Relaxed surfaces of NaNi6O12 (P-31m)

Miller indices refer to the conventional cell with roughly a = 4.8 Å, c = 10.2 Å. A slab's termination, or an adsorbate's site, needn't be the most stable one. Unless it was free, the lattice is the bulk crystal's, which may come from another functional.

A (0001) slab (NaNi6O12, net moment 1 μB), relaxed in r2SCAN:
19
Lattice="4.8246 0 0 -2.4123 4.1782 0 0 0 22.3057" pbc="T T F"
O 0 0 7.412
O 2.412 1.393 7.412
O 0 2.785 7.412
Ni 1.612 0 8.349
Ni -0.806 1.396 8.349
Ni 1.606 2.782 8.349
O 3.233 0 9.316
O 0.796 1.379 9.316
O -1.616 2.8 9.316
Na 0 0 11.153
O 1.592 0 12.989
O -0.796 1.379 12.989
O 1.616 2.8 12.989
Ni 3.213 0 13.957
Ni 0.806 1.396 13.957
Ni -1.606 2.782 13.957
O 0 0 14.894
O 2.412 1.393 14.894
O 0 2.785 14.894
